Relaxed structures: Pm-3m LaB6(111) on P42/mnm TaO2(100)

1 cell of LaB6(111) on 2 of TaO2(100), with [1-10] along [001]; the film is strained by −2.6% and −2.7% in the plane and +2.1% along its normal. The learned potential PET-MAD placed the film on the substrate, for up to three pairs of terminations. DFT then relaxed up to 6 Å on each side of the interface, with the rest of the substrate held and the rest of the film rigid, and the same atoms of each slab alone.

The interface (30 B, 5 La, 20 O and 10 Ta atoms), relaxed in r2SCAN+rVV10:
65
Lattice="-5.7068 0 0 -2.8534 -4.948 0 0 0 38.4" pbc="T T F"
O -7.13 -4.563 7.284
O -4.277 -4.563 7.284
Ta -5.702 -0.053 8.52
Ta -2.848 -0.053 8.52
O -4.277 -1.332 9.213
O -1.424 -1.332 9.213
O -5.711 -3.665 9.871
O -2.858 -3.665 9.871
Ta -7.134 -2.494 10.897
Ta -4.281 -2.494 10.897
O -5.711 -1.332 11.866
O -2.858 -1.332 11.866
O -7.136 -3.845 12.317
O -4.283 -3.845 12.317
Ta -2.853 0 13.362
Ta 0 0 13.362
O -4.295 -1.187 14.268
O -1.402 -1.098 14.387
O -2.795 -3.552 14.725
O -5.754 -3.59 14.826
Ta -4.19 -2.445 15.815
Ta -1.515 -2.478 15.86
O -2.866 -1.243 16.698
O -5.71 -1.428 16.756
O -4.167 -3.897 17.179
O -7.082 -3.807 17.444
Ta -5.647 -0.074 18.243
Ta -5.505 -4.74 18.457
O -1.5 -1.378 18.851
O -4.147 -1.04 18.952
B -3.61 -4.262 20.304
B -1.476 -0.915 20.276
B -5.25 -4.34 20.608
La -4.453 -1.524 21.164
B -2.466 -3.607 21.386
B -6.43 -3.686 21.545
B -1.568 -2.14 21.455
B -7.386 -4.127 22.931
B -6.483 -2.627 22.944
B -2.507 -2.613 22.901
La -4.496 -4.765 23.435
B -5.371 -1.985 23.984
B -3.621 -1.965 23.952
B -4.514 -0.465 23.971
B -4.478 -2.483 25.403
B -5.366 -0.984 25.41
B -3.628 -0.967 25.4
La -7.346 -3.126 25.924
B -4.474 -3.777 26.421
B -2.513 -0.311 26.422
B -0.787 -0.345 26.422
B -5.358 -4.271 27.867
B -3.627 -4.278 27.867
B -1.645 -0.827 27.868
La -4.489 -1.478 28.357
B -6.489 -3.618 28.876
B -2.496 -3.623 28.877
B -1.643 -2.135 28.876
B -7.346 -4.104 30.353
B -6.499 -2.635 30.354
B -2.485 -2.637 30.356
La -4.494 -4.775 30.723
B -5.289 -1.937 31.155
B -3.693 -1.935 31.156
B -4.492 -0.552 31.156

The strained slab of Pm-3m LaB6(111) alone (30 B and 5 La atoms), relaxed in r2SCAN+rVV10:
35
Lattice="-5.7068 0 0 -2.8534 -4.948 0 0 0 24" pbc="T T F"
B -5.312 -4.34 6.702
B -3.709 -4.338 6.706
B -1.656 -0.779 6.702
La -4.51 -1.502 7.187
B -6.502 -3.649 7.561
B -2.519 -3.649 7.566
B -1.654 -2.157 7.56
B -7.364 -4.155 9.018
B -6.491 -2.65 9.018
B -2.523 -2.645 9.018
La -4.509 -4.799 9.568
B -5.381 -2.009 10.056
B -3.633 -2.001 10.056
B -4.512 -0.492 10.056
B -4.503 -2.507 11.488
B -5.385 -1.006 11.489
B -3.645 -0.993 11.489
La -7.364 -3.151 12.013
B -4.492 -3.802 12.51
B -0.805 -0.37 12.511
B -2.531 -0.336 12.511
B -5.376 -4.296 13.956
B -3.645 -4.303 13.956
B -1.663 -0.852 13.957
La -4.507 -1.503 14.446
B -6.507 -3.643 14.965
B -2.514 -3.648 14.966
B -1.661 -2.159 14.966
B -7.363 -4.129 16.442
B -6.517 -2.66 16.443
B -2.503 -2.661 16.445
La -4.512 -4.8 16.812
B -5.307 -1.962 17.244
B -3.711 -1.96 17.245
B -4.51 -0.577 17.245
